Relaxed structures: P3221 SiO2(10-11) on P-4m2 InGaAs2(100) [zincblende (110)]

3 cells of SiO2(10-11) on 4 of InGaAs2(100), with [2-1-1-3] along [011]; the film is strained by −0.3% and −1.8% in the plane and +0.3% along its normal. The learned potential PET-MAD placed the film on the substrate, for up to three pairs of terminations. DFT then relaxed up to 6 Å on each side of the interface, with the rest of the substrate held and the rest of the film rigid, and the same atoms of each slab alone.

The strained slab of P3221 SiO2(10-11) alone (108 O and 54 Si atoms), relaxed in r2SCAN+rVV10:
162
Lattice="4.1287 5.929 0 -12.3861 5.929 0 0 0 34.56" pbc="T T F"
O -2.701 3.774 8.08
O -5.45 7.732 8.081
O -8.209 11.676 8.087
O -7.943 4.107 8.518
O -1.064 6.076 8.523
O -10.695 8.045 8.531
O -0.818 2.364 8.682
O -3.572 6.317 8.681
O -6.322 10.275 8.684
Si 0.271 1.225 8.796
Si -2.481 5.18 8.791
Si -5.229 9.139 8.791
O -3.307 1.769 9.506
Si 2.115 3.279 9.489
Si -7.524 5.274 9.474
O -6.06 5.73 9.507
Si -0.643 7.241 9.48
O -8.806 9.665 9.513
Si -2.069 2.927 9.576
Si -4.819 6.885 9.576
Si -7.574 10.831 9.58
O -2.162 4.481 10.237
O -11.798 6.455 10.243
O -4.907 8.44 10.236
O 1.016 4.114 10.265
O -8.623 6.098 10.26
O -1.74 8.07 10.263
O -1.502 2.343 11.076
O -4.252 6.301 11.077
O -7.002 10.247 11.079
Si -5.874 2.911 11.724
Si 1.007 4.885 11.725
Si -8.628 6.862 11.723
O -4.529 3.757 11.803
O -7.167 3.901 11.8
O 2.352 5.729 11.808
O -0.287 5.876 11.797
O -7.282 7.705 11.807
O -9.922 7.854 11.796
Si -1.381 1.314 12.261
Si -4.133 5.27 12.26
Si -6.885 9.219 12.263
O 0.105 1.25 12.909
O 0.951 3.759 12.87
O -2.648 5.205 12.907
O -8.685 5.734 12.866
O -1.797 7.713 12.868
O -5.399 9.153 12.91
Si 1.378 2.203 13.022
Si -8.255 4.179 13.021
Si -1.373 6.157 13.021
O -2.397 1.701 13.475
O -5.15 5.654 13.475
O -7.902 9.607 13.475
O -7.573 3.911 14.452
O -0.692 5.887 14.452
O -10.326 7.863 14.452
Si -2.369 2.373 14.94
Si -5.121 6.325 14.94
Si -7.874 10.278 14.94
O -3.704 3.244 15.141
O -1.067 3.323 15.054
O 3.178 5.22 15.141
O -10.701 5.299 15.054
O -6.456 7.197 15.141
O -3.82 7.275 15.054
Si -0.655 4.772 15.623
Si -10.289 6.748 15.623
Si -3.408 8.724 15.623
O -2.329 1.262 16.113
O -5.082 5.215 16.113
O -7.834 9.167 16.113
O 0.842 4.698 16.203
O -8.791 6.675 16.203
O -1.91 8.651 16.203
Si -4.729 3.658 16.316
Si 2.152 5.634 16.316
Si -7.481 7.61 16.316
O -1.677 5.183 16.807
O -11.311 7.159 16.807
O -4.43 9.135 16.807
O -4.101 3.439 17.784
O 2.78 5.416 17.784
O -6.854 7.392 17.784
Si 1.104 1.901 18.272
Si -1.649 5.854 18.272
Si -4.401 9.807 18.272
O -7.228 4.828 18.386
O -0.347 6.804 18.386
O -9.981 8.78 18.386
O -0.231 2.773 18.473
O -9.865 4.749 18.473
O -2.984 6.725 18.473
Si -4.064 2.324 18.954
Si 2.817 4.301 18.954
Si -6.817 6.277 18.954
O -1.609 4.743 19.444
O -11.243 6.72 19.444
O -4.362 8.696 19.444
O -2.567 2.251 19.535
O -5.319 6.204 19.535
O -8.072 10.156 19.535
Si -1.257 3.186 19.648
Si -4.009 7.139 19.648
Si -6.762 11.092 19.648
O -5.086 2.735 20.138
O 1.795 4.711 20.138
O -7.839 6.688 20.138
O -0.629 2.968 21.116
O -10.262 4.944 21.116
O -3.381 6.921 21.116
Si -5.057 3.406 21.603
Si 1.824 5.383 21.603
Si -7.81 7.359 21.603
O -3.756 4.356 21.717
O 3.125 6.333 21.717
O -6.509 8.309 21.717
O -6.391 4.3 21.788
O 0.49 6.276 21.788
O -9.144 8.252 21.788
Si -0.617 1.861 22.287
Si -3.37 5.814 22.287
Si -6.122 9.766 22.287
O 1.808 4.285 22.834
O -7.825 6.261 22.834
O -0.944 8.237 22.834
O 0.894 1.78 22.855
Si -7.444 4.682 22.934
O -1.859 5.733 22.855
Si -0.563 6.659 22.934
Si -10.197 8.635 22.934
O -4.611 9.685 22.855
O -1.643 2.325 23.425
O -4.396 6.278 23.425
O -7.148 10.23 23.425
O -6.761 4.406 24.4
O 0.12 6.382 24.4
O -9.513 8.359 24.4
Si -1.713 2.934 24.927
Si -4.465 6.886 24.927
Si -7.218 10.839 24.927
O -2.987 3.896 24.979
O 3.894 5.872 24.979
O -5.739 7.848 24.979
O -0.297 3.812 25.118
O -9.931 5.788 25.118
O -3.05 7.764 25.118
Si -6.332 3.137 25.249
Si 0.549 5.114 25.249
Si -9.084 7.09 25.249
O -1.732 1.776 26.007
O -4.484 5.729 26.007
O -7.237 9.681 26.007
O -5.155 3.238 26.245
O 1.726 5.215 26.245
O -7.907 7.191 26.245
Si -3.782 4.302 26.401
Si 3.099 6.279 26.401
Si -6.535 8.255 26.401
O -0.197 0.196 27.668
O -2.949 4.149 27.668
O -5.702 8.101 27.668
